Relaxed structures: Pn-3m Cu2O(110) on Fm-3m RbH(110)

1 cell of Cu2O(110) on 1 of RbH(110), with [001] along [1-10]; the film is strained by −0.6% and −0.6% in the plane and +1.0% along its normal. The learned potential PET-MAD placed the film on the substrate, for up to three pairs of terminations. DFT then relaxed up to 6 Å on each side of the interface, with the rest of the substrate held and the rest of the film rigid, and the same atoms of each slab alone.

The interface (32 Cu, 9 H, 16 O and 9 Rb atoms), relaxed in r2SCAN+rVV10:
66
Lattice="4.2148 0 0 0 5.9607 0 0 0 56" pbc="T T F"
Rb 4.213 5.96 7.468
H 0.003 2.979 7.641
H 2.1 5.958 9.446
Rb 2.116 2.987 9.562
Rb 4.199 5.96 11.642
H 4.214 2.976 11.716
H 2.107 0 13.757
Rb 2.107 2.98 13.757
Rb 0 0 15.865
H 0 2.98 15.865
H 2.107 0 17.972
Rb 2.107 2.98 17.972
Rb 4.174 0.005 20.047
H 0.057 2.986 20.072
H 1.951 0.016 22.071
Rb 2.245 2.997 22.167
H 0.413 3.013 24.075
Rb 3.885 0.033 24.21
Cu 4.066 3.016 25.463
O 0.771 0.05 26.579
Cu 1.772 1.544 26.843
Cu 1.771 4.516 26.844
O 2.853 3.031 26.864
Cu 4.052 0.052 28.149
Cu 4 3.032 28.303
O 3.07 0.054 29.707
Cu 1.995 1.539 29.746
O 0.93 3.034 29.741
Cu 1.994 4.53 29.746
Cu 4.087 0.052 31.231
Cu 4.088 3.032 31.233
O 0.91 0.052 32.746
Cu 1.982 1.539 32.747
O 3.049 3.032 32.746
Cu 1.982 4.525 32.745
Cu 4.088 0.052 34.261
Cu 4.087 3.032 34.26
O 3.049 0.052 35.775
Cu 1.982 1.545 35.774
O 0.91 3.032 35.775
Cu 1.982 4.519 35.776
Cu 4.087 0.052 37.289
Cu 4.088 3.032 37.29
O 0.91 0.052 38.804
Cu 1.982 1.539 38.804
O 3.049 3.032 38.804
Cu 1.982 4.525 38.803
Cu 4.088 0.052 40.319
Cu 4.087 3.032 40.318
O 3.049 0.052 41.833
Cu 1.982 1.545 41.832
O 0.91 3.032 41.833
Cu 1.982 4.519 41.833
Cu 4.087 0.052 43.346
Cu 4.088 3.032 43.348
O 0.938 0.058 44.822
Cu 2.038 1.53 44.846
Cu 2.035 4.543 44.842
O 3.093 3.038 44.879
Cu 3.953 0.051 46.226
Cu 4.166 3.036 46.391
Cu 2.169 1.644 47.717
Cu 2.168 4.427 47.722
O 3.094 0.055 47.896
O 1.033 3.036 47.852
Cu 0.642 0.058 48.558

The strained slab of Pn-3m Cu2O(110) alone (32 Cu and 16 O atoms), relaxed in r2SCAN+rVV10:
48
Lattice="4.2148 0 0 0 5.9607 0 0 0 35.84" pbc="T T F"
Cu 0.632 3.033 6.672
O 3.076 3.032 7.263
O 1.034 0.052 7.365
Cu 2.165 1.446 7.48
Cu 2.166 4.618 7.481
Cu 4.191 0.051 8.849
Cu 3.911 3.03 8.966
O 3.078 0.05 10.331
Cu 2.004 1.549 10.358
O 0.907 3.031 10.37
Cu 2.004 4.512 10.358
Cu 4.075 0.048 11.864
Cu 4.075 3.028 11.865
O 0.898 0.048 13.379
Cu 1.97 1.535 13.379
O 3.036 3.028 13.379
Cu 1.969 4.521 13.378
Cu 4.075 0.047 14.894
Cu 4.075 3.028 14.893
O 3.036 0.048 16.407
Cu 1.969 1.54 16.407
O 0.898 3.028 16.407
Cu 1.97 4.515 16.408
Cu 4.075 0.048 17.921
Cu 4.075 3.028 17.922
O 0.898 0.048 19.436
Cu 1.97 1.535 19.437
O 3.036 3.028 19.436
Cu 1.969 4.521 19.435
Cu 4.075 0.047 20.951
Cu 4.075 3.028 20.95
O 3.036 0.048 22.465
Cu 1.969 1.54 22.464
O 0.898 3.028 22.465
Cu 1.97 4.515 22.465
Cu 4.075 0.048 23.979
Cu 4.075 3.028 23.98
O 0.925 0.053 25.454
Cu 2.025 1.526 25.478
O 3.08 3.033 25.511
Cu 2.022 4.538 25.474
Cu 3.94 0.046 26.859
Cu 4.154 3.031 27.024
Cu 2.156 1.64 28.349
Cu 2.156 4.423 28.355
O 3.082 0.051 28.528
O 1.021 3.031 28.485
Cu 0.63 0.053 29.19
